Relaxed structures from a DFT study of cyclo[C(CH2CH3)CH2CH2CH2CH] adsorbed on Ru(10-15)

They can include metastable forms and reference structures, such as a clean host or a free molecule. Learned potentials proposed many of the starting structures, and made any amorphous part.

A slab (C7H12Ru80), relaxed in rev-vdW-DF2 with the first 40 atoms held:
99
Lattice="12.5651 0 0 -1.1695 10.7792 0 0 0 25" pbc="T T F"
Ru 6.883 0.747 6
Ru 6.591 3.442 6
Ru 6.299 6.136 6
Ru 6.006 8.831 6
Ru 0.308 0.034 6.134
Ru 0.016 2.728 6.134
Ru -0.276 5.423 6.134
Ru -0.569 8.118 6.134
Ru 4.544 1.856 6.803
Ru 4.252 4.551 6.803
Ru 3.96 7.246 6.803
Ru 3.667 9.941 6.803
Ru 10.535 1.143 6.937
Ru 10.242 3.838 6.937
Ru 9.95 6.533 6.937
Ru 9.657 9.227 6.937
Ru 2.498 0.271 7.607
Ru 2.205 2.966 7.607
Ru 1.913 5.661 7.607
Ru 1.621 8.355 7.607
Ru 8.196 2.252 7.741
Ru 7.903 4.947 7.741
Ru 7.611 7.642 7.741
Ru 7.318 10.337 7.741
Ru 0.159 1.381 8.411
Ru -0.134 4.075 8.411
Ru -0.426 6.77 8.411
Ru -0.718 9.465 8.411
Ru 6.149 0.667 8.544
Ru 5.857 3.362 8.544
Ru 5.564 6.057 8.544
Ru 5.272 8.752 8.544
Ru 10.385 2.49 9.214
Ru 10.092 5.185 9.214
Ru 9.8 7.88 9.214
Ru 9.508 10.574 9.214
Ru 3.81 1.777 9.348
Ru 3.518 4.471 9.348
Ru 3.225 7.166 9.348
Ru 2.933 9.861 9.348
Ru 8.352 0.909 10.015
Ru 8.056 3.602 10.007
Ru 7.762 6.296 10.012
Ru 7.466 8.99 10.016
Ru 1.767 0.194 10.111
Ru 1.476 2.886 10.113
Ru 1.18 5.58 10.11
Ru 0.885 8.275 10.108
Ru 6.002 2.015 10.791
Ru 5.708 4.712 10.793
Ru 5.417 7.406 10.792
Ru 5.119 10.105 10.783
Ru 11.97 1.299 10.935
Ru 11.677 3.994 10.934
Ru 11.384 6.687 10.933
Ru 11.09 9.383 10.933
Ru 3.343 5.812 11.645
Ru 3.034 8.502 11.607
Ru 3.938 0.409 11.651
Ru 9.632 2.41 11.742
Ru 3.634 3.12 11.662
Ru 9.335 5.103 11.745
Ru 9.039 7.799 11.746
Ru 8.75 10.489 11.739
Ru 1.575 1.533 12.327
Ru 1.289 4.228 12.325
Ru 0.991 6.921 12.321
Ru 0.702 9.616 12.315
Ru 7.563 0.837 12.473
Ru 7.257 3.527 12.464
Ru 6.962 6.215 12.471
Ru 6.692 8.908 12.46
Ru 11.889 2.652 13.079
Ru 11.594 5.348 13.078
Ru 11.304 8.044 13.08
Ru 11.011 10.735 13.08
Ru 5.315 1.961 13.224
Ru 5.03 4.632 13.229
Ru 4.703 7.296 13.258
Ru 4.419 10.026 13.291
H 8.232 1.037 14.656
C 4.37 8.652 15.036
H 2.241 8.032 15.101
H 7.032 9.317 15.058
H 2.175 10.465 15.088
H 5.067 7.752 15.174
C 4.99 9.93 15.379
C 8.255 0.606 15.684
C 3 8.553 15.706
C 6.462 9.999 15.724
H 9.315 0.579 15.977
C 2.642 10.023 15.988
H 5.157 1.003 16.061
H 7.726 1.32 16.333
C 4 10.696 16.255
H 3.115 7.99 16.652
H 6.578 9.588 16.749
H 1.931 10.136 16.818
H 4.298 10.564 17.316

A slab (C7H12Ru80), relaxed in rev-vdW-DF2 with the first 40 atoms held:
99
Lattice="12.5651 0 0 -1.1695 10.7792 0 0 0 25" pbc="T T F"
Ru 6.883 0.747 6
Ru 6.591 3.442 6
Ru 6.299 6.136 6
Ru 6.006 8.831 6
Ru 0.308 0.034 6.134
Ru 0.016 2.728 6.134
Ru -0.276 5.423 6.134
Ru -0.569 8.118 6.134
Ru 4.544 1.856 6.803
Ru 4.252 4.551 6.803
Ru 3.96 7.246 6.803
Ru 3.667 9.941 6.803
Ru 10.535 1.143 6.937
Ru 10.242 3.838 6.937
Ru 9.95 6.533 6.937
Ru 9.657 9.227 6.937
Ru 2.498 0.271 7.607
Ru 2.205 2.966 7.607
Ru 1.913 5.661 7.607
Ru 1.621 8.355 7.607
Ru 8.196 2.252 7.741
Ru 7.903 4.947 7.741
Ru 7.611 7.642 7.741
Ru 7.318 10.337 7.741
Ru 0.159 1.381 8.411
Ru -0.134 4.075 8.411
Ru -0.426 6.77 8.411
Ru -0.718 9.465 8.411
Ru 6.149 0.667 8.544
Ru 5.857 3.362 8.544
Ru 5.564 6.057 8.544
Ru 5.272 8.752 8.544
Ru 10.385 2.49 9.214
Ru 10.092 5.185 9.214
Ru 9.8 7.88 9.214
Ru 9.508 10.574 9.214
Ru 3.81 1.777 9.348
Ru 3.518 4.471 9.348
Ru 3.225 7.166 9.348
Ru 2.933 9.861 9.348
Ru 8.348 0.909 10.01
Ru 8.055 3.599 10.008
Ru 7.762 6.297 10.006
Ru 7.47 8.991 10.011
Ru 1.766 0.192 10.115
Ru 1.476 2.887 10.116
Ru 1.18 5.583 10.113
Ru 0.887 8.275 10.12
Ru 6.005 2.015 10.794
Ru 5.709 4.712 10.795
Ru 5.418 7.406 10.794
Ru 5.127 10.1 10.794
Ru 11.97 1.303 10.948
Ru 11.681 3.993 10.942
Ru 11.387 6.677 10.938
Ru 11.102 9.381 10.947
Ru 3.929 0.428 11.645
Ru 3.639 3.122 11.641
Ru 3.343 5.817 11.647
Ru 3.049 8.51 11.648
Ru 9.627 2.416 11.738
Ru 9.331 5.105 11.717
Ru 9.051 7.801 11.714
Ru 8.754 10.489 11.72
Ru 1.574 1.539 12.328
Ru 1.305 4.217 12.316
Ru 1.001 6.942 12.324
Ru 0.705 9.617 12.327
Ru 7.552 0.82 12.473
Ru 7.257 3.518 12.472
Ru 6.965 6.21 12.47
Ru 6.672 8.907 12.473
Ru 11.911 2.658 13.084
Ru 11.609 5.332 13.142
Ru 11.333 8.069 13.139
Ru 11.019 10.75 13.12
Ru 5.324 1.943 13.23
Ru 5.032 4.637 13.231
Ru 4.742 7.333 13.231
Ru 4.448 10.025 13.23
H 9.516 10.631 14.448
H -0.168 4.939 14.876
H 9.765 6.167 14.891
C 10.782 6.577 14.902
H 1.144 6.899 15.097
H 8.855 8.484 15.097
C 10.955 7.992 15.229
C 11.904 5.77 15.524
C 9.937 10.32 15.457
C 9.751 8.814 15.65
H 10.987 10.642 15.596
C 0.414 6.8 15.92
H 0.259 8.999 15.886
H 10.494 0.148 16.142
C -0.358 8.116 16.107
H 11.517 5.168 16.364
H 9.557 8.607 16.723
H 0.972 6.497 16.817
H -0.699 8.209 17.159

A slab (C7H12Ru80), relaxed in rev-vdW-DF2 with the first 40 atoms held:
99
Lattice="12.5651 0 0 -1.1695 10.7792 0 0 0 25" pbc="T T F"
Ru 6.883 0.747 6
Ru 6.591 3.442 6
Ru 6.299 6.136 6
Ru 6.006 8.831 6
Ru 0.308 0.034 6.134
Ru 0.016 2.728 6.134
Ru -0.276 5.423 6.134
Ru -0.569 8.118 6.134
Ru 4.544 1.856 6.803
Ru 4.252 4.551 6.803
Ru 3.96 7.246 6.803
Ru 3.667 9.941 6.803
Ru 10.535 1.143 6.937
Ru 10.242 3.838 6.937
Ru 9.95 6.533 6.937
Ru 9.657 9.227 6.937
Ru 2.498 0.271 7.607
Ru 2.205 2.966 7.607
Ru 1.913 5.661 7.607
Ru 1.621 8.355 7.607
Ru 8.196 2.252 7.741
Ru 7.903 4.947 7.741
Ru 7.611 7.642 7.741
Ru 7.318 10.337 7.741
Ru 0.159 1.381 8.411
Ru -0.134 4.075 8.411
Ru -0.426 6.77 8.411
Ru -0.718 9.465 8.411
Ru 6.149 0.667 8.544
Ru 5.857 3.362 8.544
Ru 5.564 6.057 8.544
Ru 5.272 8.752 8.544
Ru 10.385 2.49 9.214
Ru 10.092 5.185 9.214
Ru 9.8 7.88 9.214
Ru 9.508 10.574 9.214
Ru 3.81 1.777 9.348
Ru 3.518 4.471 9.348
Ru 3.225 7.166 9.348
Ru 2.933 9.861 9.348
Ru 8.343 0.906 10.019
Ru 8.054 3.6 10.013
Ru 7.763 6.296 10.01
Ru 7.468 8.988 10.013
Ru 1.762 0.193 10.109
Ru 1.473 2.887 10.112
Ru 1.183 5.58 10.112
Ru 0.892 8.275 10.112
Ru 6.001 2.013 10.793
Ru 5.704 4.705 10.785
Ru 5.418 7.41 10.794
Ru 5.126 10.092 10.761
Ru 11.965 1.299 10.933
Ru 11.675 3.995 10.933
Ru 11.383 6.691 10.934
Ru 11.091 9.383 10.935
Ru 3.921 0.432 11.627
Ru 3.632 3.12 11.647
Ru 3.058 8.531 11.645
Ru 9.622 2.405 11.749
Ru 9.338 5.103 11.744
Ru 3.343 5.814 11.653
Ru 9.038 7.801 11.746
Ru 8.745 10.494 11.745
Ru 1.566 1.536 12.325
Ru 1.286 4.229 12.326
Ru 0.989 6.924 12.323
Ru 0.706 9.62 12.319
Ru 7.551 0.799 12.465
Ru 7.263 3.528 12.46
Ru 6.961 6.198 12.468
Ru 6.672 8.899 12.472
Ru 11.883 2.654 13.078
Ru 11.596 5.351 13.078
Ru 11.309 8.047 13.081
Ru 11.01 10.737 13.08
Ru 5.032 4.637 13.213
Ru 4.75 7.312 13.242
Ru 5.292 1.968 13.291
Ru 4.379 10.014 13.291
H 3.332 7.13 14.757
H 7.941 0.704 14.936
H 6.295 2.449 14.984
C 5.039 0.542 15.104
H 3.969 0.772 15.212
C 4.313 9.963 15.422
H 2.315 9.143 15.492
C 6.06 1.537 15.639
C 3.695 7.502 15.756
C 7.331 0.706 15.865
H 4.781 7.336 15.865
H 6.378 9.291 15.866
C 3.302 8.965 15.953
C 5.652 10.066 16.156
H 3.19 6.826 16.463
H 5.669 2.008 16.558
H 7.971 1.117 16.659
H 3.181 9.161 17.039
H 5.459 9.945 17.242

A slab (C7H12Ru80), relaxed in rev-vdW-DF2 with the first 40 atoms held:
99
Lattice="12.5651 0 0 -1.1695 10.7792 0 0 0 25" pbc="T T F"
Ru 6.883 0.747 6
Ru 6.591 3.442 6
Ru 6.299 6.136 6
Ru 6.006 8.831 6
Ru 0.308 0.034 6.134
Ru 0.016 2.728 6.134
Ru -0.276 5.423 6.134
Ru -0.569 8.118 6.134
Ru 4.544 1.856 6.803
Ru 4.252 4.551 6.803
Ru 3.96 7.246 6.803
Ru 3.667 9.941 6.803
Ru 10.535 1.143 6.937
Ru 10.242 3.838 6.937
Ru 9.95 6.533 6.937
Ru 9.657 9.227 6.937
Ru 2.498 0.271 7.607
Ru 2.205 2.966 7.607
Ru 1.913 5.661 7.607
Ru 1.621 8.355 7.607
Ru 8.196 2.252 7.741
Ru 7.903 4.947 7.741
Ru 7.611 7.642 7.741
Ru 7.318 10.337 7.741
Ru 0.159 1.381 8.411
Ru -0.134 4.075 8.411
Ru -0.426 6.77 8.411
Ru -0.718 9.465 8.411
Ru 6.149 0.667 8.544
Ru 5.857 3.362 8.544
Ru 5.564 6.057 8.544
Ru 5.272 8.752 8.544
Ru 10.385 2.49 9.214
Ru 10.092 5.185 9.214
Ru 9.8 7.88 9.214
Ru 9.508 10.574 9.214
Ru 3.81 1.777 9.348
Ru 3.518 4.471 9.348
Ru 3.225 7.166 9.348
Ru 2.933 9.861 9.348
Ru 8.346 0.909 10.009
Ru 8.055 3.602 10.007
Ru 7.764 6.297 10.007
Ru 7.473 8.992 10.011
Ru 1.766 0.192 10.111
Ru 1.475 2.885 10.12
Ru 1.179 5.584 10.118
Ru 0.886 8.272 10.118
Ru 6.002 2.015 10.794
Ru 5.71 4.712 10.794
Ru 5.42 7.405 10.794
Ru 5.127 10.1 10.794
Ru 11.969 1.298 10.944
Ru 11.679 3.984 10.939
Ru 11.395 6.692 10.947
Ru 11.098 9.4 10.947
Ru 3.931 0.43 11.643
Ru 3.63 3.12 11.645
Ru 3.34 5.816 11.648
Ru 3.051 8.508 11.642
Ru 9.625 2.413 11.733
Ru 9.331 5.106 11.737
Ru 9.054 7.792 11.721
Ru 8.759 10.493 11.708
Ru 1.585 1.531 12.326
Ru 1.288 4.215 12.323
Ru 1.003 6.939 12.327
Ru 0.721 9.617 12.316
Ru 7.546 0.823 12.472
Ru 7.257 3.517 12.47
Ru 6.968 6.209 12.47
Ru 6.671 8.905 12.472
Ru 11.902 2.638 13.081
Ru 11.578 5.337 13.1
Ru 5.323 1.943 13.231
Ru 5.028 4.636 13.229
Ru 4.74 7.331 13.231
Ru 11.355 8.033 13.152
Ru 4.445 10.026 13.227
Ru 11.021 10.736 13.159
H 8.332 9.359 14.495
H 10.994 0.38 14.623
H -0.194 5.259 14.911
C 11.295 9.425 15.062
H 8.898 7.155 15.172
C 10.943 8.015 15.24
H -0.287 9.759 15.411
C 10.088 10.294 15.367
H 10.63 5.37 15.548
C 8.885 9.336 15.452
C 11.685 5.622 15.743
C 9.478 7.938 15.686
H 0.382 7.381 15.759
C -0.661 7.114 15.997
H 8.176 9.638 16.236
H 11.442 0.103 16.282
H -0.542 4.992 16.58
H 9.472 7.692 16.767
H 11.763 7.316 17.079

A slab (C7H12Ru80), relaxed in rev-vdW-DF2 with the first 40 atoms held:
99
Lattice="12.5651 0 0 -1.1695 10.7792 0 0 0 25" pbc="T T F"
Ru 6.883 0.747 6
Ru 6.591 3.442 6
Ru 6.299 6.136 6
Ru 6.006 8.831 6
Ru 0.308 0.034 6.134
Ru 0.016 2.728 6.134
Ru -0.276 5.423 6.134
Ru -0.569 8.118 6.134
Ru 4.544 1.856 6.803
Ru 4.252 4.551 6.803
Ru 3.96 7.246 6.803
Ru 3.667 9.941 6.803
Ru 10.535 1.143 6.937
Ru 10.242 3.838 6.937
Ru 9.95 6.533 6.937
Ru 9.657 9.227 6.937
Ru 2.498 0.271 7.607
Ru 2.205 2.966 7.607
Ru 1.913 5.661 7.607
Ru 1.621 8.355 7.607
Ru 8.196 2.252 7.741
Ru 7.903 4.947 7.741
Ru 7.611 7.642 7.741
Ru 7.318 10.337 7.741
Ru 0.159 1.381 8.411
Ru -0.134 4.075 8.411
Ru -0.426 6.77 8.411
Ru -0.718 9.465 8.411
Ru 6.149 0.667 8.544
Ru 5.857 3.362 8.544
Ru 5.564 6.057 8.544
Ru 5.272 8.752 8.544
Ru 10.385 2.49 9.214
Ru 10.092 5.185 9.214
Ru 9.8 7.88 9.214
Ru 9.508 10.574 9.214
Ru 3.81 1.777 9.348
Ru 3.518 4.471 9.348
Ru 3.225 7.166 9.348
Ru 2.933 9.861 9.348
Ru 8.346 0.906 10.013
Ru 8.054 3.6 10.017
Ru 7.764 6.298 10.012
Ru 7.472 8.992 10.008
Ru 1.765 0.19 10.11
Ru 1.47 2.885 10.108
Ru 1.182 5.584 10.111
Ru 0.892 8.276 10.114
Ru 6.003 2.014 10.794
Ru 5.702 4.717 10.783
Ru 5.417 7.402 10.79
Ru 5.123 10.103 10.793
Ru 11.969 1.297 10.933
Ru 11.675 3.993 10.934
Ru 11.385 6.689 10.934
Ru 11.092 9.383 10.934
Ru 3.927 0.422 11.645
Ru 3.619 3.112 11.606
Ru 9.625 2.408 11.745
Ru 9.335 5.101 11.739
Ru 3.35 5.801 11.651
Ru 9.044 7.797 11.745
Ru 3.052 8.51 11.661
Ru 8.751 10.494 11.744
Ru 1.576 1.532 12.322
Ru 1.286 4.226 12.316
Ru 0.991 6.924 12.327
Ru 0.703 9.617 12.326
Ru 7.55 0.823 12.472
Ru 7.278 3.524 12.461
Ru 6.976 6.234 12.464
Ru 6.675 8.91 12.467
Ru 11.889 2.655 13.08
Ru 11.597 5.346 13.08
Ru 11.303 8.041 13.079
Ru 11.01 10.737 13.078
Ru 4.743 7.345 13.225
Ru 4.447 10.021 13.229
Ru 5.287 1.901 13.259
Ru 5 4.638 13.284
H 7.662 4.027 14.788
C 4.999 3.259 15.037
H 2.835 5.106 15.125
H 5.687 2.347 15.158
H 2.863 2.673 15.156
C 5.641 4.531 15.348
H 7.476 5.66 15.431
C 7.134 4.62 15.573
C 3.644 3.185 15.739
C 3.316 4.665 16.017
H 4.702 6.403 16.041
C 4.691 5.318 16.248
H 3.772 2.629 16.687
C 7.586 4.093 16.942
H 2.626 4.795 16.863
H 8.682 4.117 17.016
H 7.261 3.051 17.09
H 5.003 5.192 17.303
H 7.179 4.698 17.764
